Relaxed surfaces of RuSn2SrBa3O10 (P4/nmm)

Miller indices refer to the conventional cell with roughly a = 4.1 Å, c = 29.4 Å. A slab's termination, or an adsorbate's site, needn't be the most stable one. Unless it was free, the lattice is the bulk crystal's, which may come from another functional.

A (001) slab (6 Ba, 20 O, 2 Ru, 4 Sn and 2 Sr atoms, net moment 4.3 μB), relaxed in r2SCAN:
34
Lattice="4.0806 0 0 0 4.0806 0 0 0 42.6148" pbc="T T F"
O 1.02 1.02 7.924
Ba 3.06 3.06 8.032
Sn 1.02 1.02 9.975
O 3.06 1.02 10.001
O 1.02 3.06 10.001
O 1.02 1.02 12.075
Ba 3.06 3.06 12.094
Sn 1.02 1.02 14.157
O 3.06 1.02 14.163
O 1.02 3.06 14.163
O 1.02 1.02 16.24
Ba 3.06 3.06 16.25
Ru 1.02 1.02 18.291
O 3.06 1.02 18.295
O 1.02 3.06 18.295
Sr 3.06 3.06 19.953
O 1.02 1.02 20.24
O 3.06 3.06 22.375
Sr 1.02 1.02 22.662
O 3.06 1.02 24.32
O 1.02 3.06 24.32
Ru 3.06 3.06 24.324
Ba 1.02 1.02 26.364
O 3.06 3.06 26.375
O 3.06 1.02 28.452
O 1.02 3.06 28.452
Sn 3.06 3.06 28.458
Ba 1.02 1.02 30.521
O 3.06 3.06 30.539
O 3.06 1.02 32.614
O 1.02 3.06 32.614
Sn 3.06 3.06 32.639
Ba 1.02 1.02 34.583
O 3.06 3.06 34.691

A (001) slab (6 Ba, 20 O, 2 Ru, 4 Sn and 2 Sr atoms, net moment 4.6 μB), relaxed in RPBE:
34
Lattice="4.1689 0 0 0 4.1689 0 0 0 43.0597" pbc="T T F"
O 1.042 1.042 7.92
Ba 3.127 3.127 8.06
Sn 1.042 1.042 10.004
O 3.127 1.042 10.034
O 1.042 3.127 10.034
O 1.042 1.042 12.154
Ba 3.127 3.127 12.176
Sn 1.042 1.042 14.276
O 3.127 1.042 14.289
O 1.042 3.127 14.289
O 1.042 1.042 16.409
Ba 3.127 3.127 16.402
Ru 1.042 1.042 18.485
O 3.127 1.042 18.488
O 1.042 3.127 18.488
Sr 3.127 3.127 20.14
O 1.042 1.042 20.45
O 3.127 3.127 22.61
Sr 1.042 1.042 22.92
O 3.127 1.042 24.572
O 1.042 3.127 24.572
Ru 3.127 3.127 24.575
Ba 1.042 1.042 26.658
O 3.127 3.127 26.651
O 3.127 1.042 28.771
O 1.042 3.127 28.771
Sn 3.127 3.127 28.784
Ba 1.042 1.042 30.884
O 3.127 3.127 30.905
O 3.127 1.042 33.026
O 1.042 3.127 33.026
Sn 3.127 3.127 33.056
Ba 1.042 1.042 34.999
O 3.127 3.127 35.139

A (001) slab with H added as an adsorbate (12 Ba, 1 H, 40 O, 4 Ru, 8 Sn and 4 Sr atoms, net moment 9.4 μB), relaxed in RPBE with the first 58 atoms held:
69
Lattice="4.1689 4.1689 0 -4.1689 4.1689 0 0 0 43.0597" pbc="T T F"
O 1.042 1.042 6.67
O 1.042 5.211 6.67
Ba -1.042 3.127 6.81
Ba 3.127 3.127 6.81
O -1.042 1.042 8.784
Sn 1.042 1.042 8.754
O -3.127 3.127 8.784
O 1.042 3.127 8.784
O -1.042 5.211 8.784
Sn 1.042 5.211 8.754
O 1.042 1.042 10.904
Ba -1.042 3.127 10.926
Ba 3.127 3.127 10.926
O 1.042 5.211 10.904
O -1.042 1.042 13.039
Sn 1.042 1.042 13.026
O -3.127 3.127 13.039
O 1.042 3.127 13.039
O -1.042 5.211 13.039
Sn 1.042 5.211 13.026
O 1.042 1.042 15.159
Ba -1.042 3.127 15.152
Ba 3.127 3.127 15.152
O 1.042 5.211 15.159
O -1.042 1.042 17.238
Ru 1.042 1.042 17.235
O -3.127 3.127 17.238
O 1.042 3.127 17.238
O -1.042 5.211 17.238
Ru 1.042 5.211 17.235
Sr -1.042 3.127 18.89
Sr 3.127 3.127 18.89
O 1.042 1.042 19.2
O 1.042 5.211 19.2
O -1.042 3.127 21.36
O 3.127 3.127 21.36
Sr 1.042 1.042 21.67
Sr 1.042 5.211 21.67
O -1.042 1.042 23.322
O -3.127 3.127 23.322
Ru -1.042 3.127 23.325
O 1.042 3.127 23.322
Ru 3.127 3.127 23.325
O -1.042 5.211 23.322
Ba 1.042 1.042 25.408
O -1.042 3.127 25.401
O 3.127 3.127 25.401
Ba 1.042 5.211 25.408
O -1.042 1.042 27.521
O -3.127 3.127 27.521
Sn -1.042 3.127 27.534
O 1.042 3.127 27.521
Sn 3.127 3.127 27.534
O -1.042 5.211 27.521
Ba 1.042 1.042 29.634
Ba 1.042 5.211 29.634
O -1.042 3.127 29.655
O 3.127 3.127 29.655
Sn 3.126 3.126 31.705
Sn -1.043 3.126 31.956
O 1.07 3.128 31.996
O -1.046 5.239 31.996
O 3.128 5.182 31.996
O 1.013 7.292 31.996
Ba 1.041 1.042 33.928
Ba 1.041 5.211 33.928
O -1.045 3.123 34.067
O -1.046 7.289 34.816
H -1.046 7.291 35.791

A (001) slab (12 Ba, 40 O, 4 Ru, 8 Sn and 4 Sr atoms, net moment 9.6 μB), relaxed in RPBE with the first 58 atoms held:
68
Lattice="4.1689 4.1689 0 -4.1689 4.1689 0 0 0 43.0597" pbc="T T F"
O 1.042 1.042 6.67
O 1.042 5.211 6.67
Ba -1.042 3.127 6.81
Ba 3.127 3.127 6.81
O -1.042 1.042 8.784
Sn 1.042 1.042 8.754
O -3.127 3.127 8.784
O 1.042 3.127 8.784
O -1.042 5.211 8.784
Sn 1.042 5.211 8.754
O 1.042 1.042 10.904
Ba -1.042 3.127 10.926
Ba 3.127 3.127 10.926
O 1.042 5.211 10.904
O -1.042 1.042 13.039
Sn 1.042 1.042 13.026
O -3.127 3.127 13.039
O 1.042 3.127 13.039
O -1.042 5.211 13.039
Sn 1.042 5.211 13.026
O 1.042 1.042 15.159
Ba -1.042 3.127 15.152
Ba 3.127 3.127 15.152
O 1.042 5.211 15.159
O -1.042 1.042 17.238
Ru 1.042 1.042 17.235
O -3.127 3.127 17.238
O 1.042 3.127 17.238
O -1.042 5.211 17.238
Ru 1.042 5.211 17.235
Sr -1.042 3.127 18.89
Sr 3.127 3.127 18.89
O 1.042 1.042 19.2
O 1.042 5.211 19.2
O -1.042 3.127 21.36
O 3.127 3.127 21.36
Sr 1.042 1.042 21.67
Sr 1.042 5.211 21.67
O -1.042 1.042 23.322
O -3.127 3.127 23.322
Ru -1.042 3.127 23.325
O 1.042 3.127 23.322
Ru 3.127 3.127 23.325
O -1.042 5.211 23.322
Ba 1.042 1.042 25.408
O -1.042 3.127 25.401
O 3.127 3.127 25.401
Ba 1.042 5.211 25.408
O -1.042 1.042 27.521
O -3.127 3.127 27.521
Sn -1.042 3.127 27.534
O 1.042 3.127 27.521
Sn 3.127 3.127 27.534
O -1.042 5.211 27.521
Ba 1.042 1.042 29.634
Ba 1.042 5.211 29.634
O -1.042 3.127 29.655
O 3.127 3.127 29.655
O -1.039 1.042 31.777
Sn -1.042 3.127 31.806
O 1.042 3.13 31.776
Sn 3.127 3.127 31.806
O -1.046 5.211 31.776
O 1.042 7.292 31.777
Ba 1.043 1.043 33.749
Ba 1.042 5.212 33.749
O -1.042 3.127 33.888
O 3.126 3.125 33.888

A (001) slab with OH added as an adsorbate (12 Ba, 1 H, 41 O, 4 Ru, 8 Sn and 4 Sr atoms, net moment 10.6 μB), relaxed in RPBE with the first 58 atoms held:
70
Lattice="4.1689 4.1689 0 -4.1689 4.1689 0 0 0 43.0597" pbc="T T F"
O 1.042 1.042 6.67
O 1.042 5.211 6.67
Ba -1.042 3.127 6.81
Ba 3.127 3.127 6.81
O -1.042 1.042 8.784
Sn 1.042 1.042 8.754
O -3.127 3.127 8.784
O 1.042 3.127 8.784
O -1.042 5.211 8.784
Sn 1.042 5.211 8.754
O 1.042 1.042 10.904
Ba -1.042 3.127 10.926
Ba 3.127 3.127 10.926
O 1.042 5.211 10.904
O -1.042 1.042 13.039
Sn 1.042 1.042 13.026
O -3.127 3.127 13.039
O 1.042 3.127 13.039
O -1.042 5.211 13.039
Sn 1.042 5.211 13.026
O 1.042 1.042 15.159
Ba -1.042 3.127 15.152
Ba 3.127 3.127 15.152
O 1.042 5.211 15.159
O -1.042 1.042 17.238
Ru 1.042 1.042 17.235
O -3.127 3.127 17.238
O 1.042 3.127 17.238
O -1.042 5.211 17.238
Ru 1.042 5.211 17.235
Sr -1.042 3.127 18.89
Sr 3.127 3.127 18.89
O 1.042 1.042 19.2
O 1.042 5.211 19.2
O -1.042 3.127 21.36
O 3.127 3.127 21.36
Sr 1.042 1.042 21.67
Sr 1.042 5.211 21.67
O -1.042 1.042 23.322
O -3.127 3.127 23.322
Ru -1.042 3.127 23.325
O 1.042 3.127 23.322
Ru 3.127 3.127 23.325
O -1.042 5.211 23.322
Ba 1.042 1.042 25.408
O -1.042 3.127 25.401
O 3.127 3.127 25.401
Ba 1.042 5.211 25.408
O -1.042 1.042 27.521
O -3.127 3.127 27.521
Sn -1.042 3.127 27.534
O 1.042 3.127 27.521
Sn 3.127 3.127 27.534
O -1.042 5.211 27.521
Ba 1.042 1.042 29.634
Ba 1.042 5.211 29.634
O -1.042 3.127 29.655
O 3.127 3.127 29.655
O -1.042 5.214 31.588
O 1.047 3.127 31.74
O 1.038 7.296 31.74
Sn -1.042 3.143 31.84
Sn -1.042 7.267 31.79
O 3.127 5.19 31.894
Ba 0.985 1.001 33.937
O -1.042 3.293 33.868
Ba 1.099 5.169 33.937
O -1.042 6.997 33.862
O 3.127 4.769 35.723
H 3.127 3.947 36.24
